Relaxed structures: F-43m CdTe(110) on P21/m V2O5(001)

3 cells of CdTe(110) on 4 of V2O5(001), with [001] along [100]; the film is strained by +2.5% and −4.3% in the plane and +1.6% along its normal. The learned potential PET-MAD placed the film on the substrate, for up to three pairs of terminations. DFT then relaxed up to 6 Å on each side of the interface, with the rest of the substrate held and the rest of the film rigid, and the same atoms of each slab alone.

The strained slab of F-43m CdTe(110) alone (30 Cd and 30 Te atoms), relaxed in r2SCAN+rVV10:
60
Lattice="0 6.2482 0 -14.1961 0 0 0 0 34.56" pbc="T T F"
Te -11.545 1.355 6.526
Te -6.812 1.358 6.53
Te -2.079 1.353 6.526
Cd -13.91 2.602 7.312
Cd -9.178 2.603 7.311
Cd -4.444 2.603 7.313
Cd -11.547 0.025 8.997
Cd -6.815 0.025 8.999
Cd -2.083 0.024 8.998
Te -13.913 4.703 9.126
Te -9.181 4.704 9.125
Te -4.45 4.706 9.127
Te -11.547 1.528 11.422
Te -6.815 1.528 11.422
Te -2.083 1.528 11.422
Cd -13.913 3.075 11.422
Cd -9.181 3.075 11.422
Cd -4.449 3.075 11.422
Te -13.913 4.652 13.767
Te -9.181 4.652 13.767
Te -4.449 4.652 13.767
Cd -11.547 6.2 13.767
Cd -6.815 6.2 13.767
Cd -2.083 6.2 13.767
Te -11.547 1.528 16.111
Te -6.815 1.528 16.111
Te -2.083 1.528 16.111
Cd -13.913 3.075 16.11
Cd -9.181 3.075 16.11
Cd -4.449 3.075 16.11
Te -13.913 4.652 18.455
Te -9.181 4.652 18.455
Te -4.449 4.652 18.455
Cd -11.547 6.2 18.455
Cd -6.815 6.2 18.455
Cd -2.083 6.2 18.455
Te -11.547 1.528 20.799
Te -6.815 1.528 20.799
Te -2.083 1.528 20.799
Cd -13.913 3.075 20.799
Cd -9.181 3.075 20.799
Cd -4.449 3.075 20.799
Te -13.913 4.652 23.143
Te -9.181 4.652 23.143
Te -4.449 4.652 23.143
Cd -11.547 6.2 23.143
Cd -6.815 6.2 23.143
Cd -2.083 6.2 23.143
Te -11.547 1.581 25.438
Te -6.815 1.581 25.438
Te -2.083 1.581 25.438
Cd -13.912 3.147 25.565
Cd -9.18 3.147 25.565
Cd -4.448 3.147 25.565
Cd -11.55 5.728 27.251
Cd -6.818 5.728 27.251
Cd -2.086 5.728 27.251
Te -13.914 4.486 28.034
Te -9.182 4.486 28.034
Te -4.45 4.486 28.034
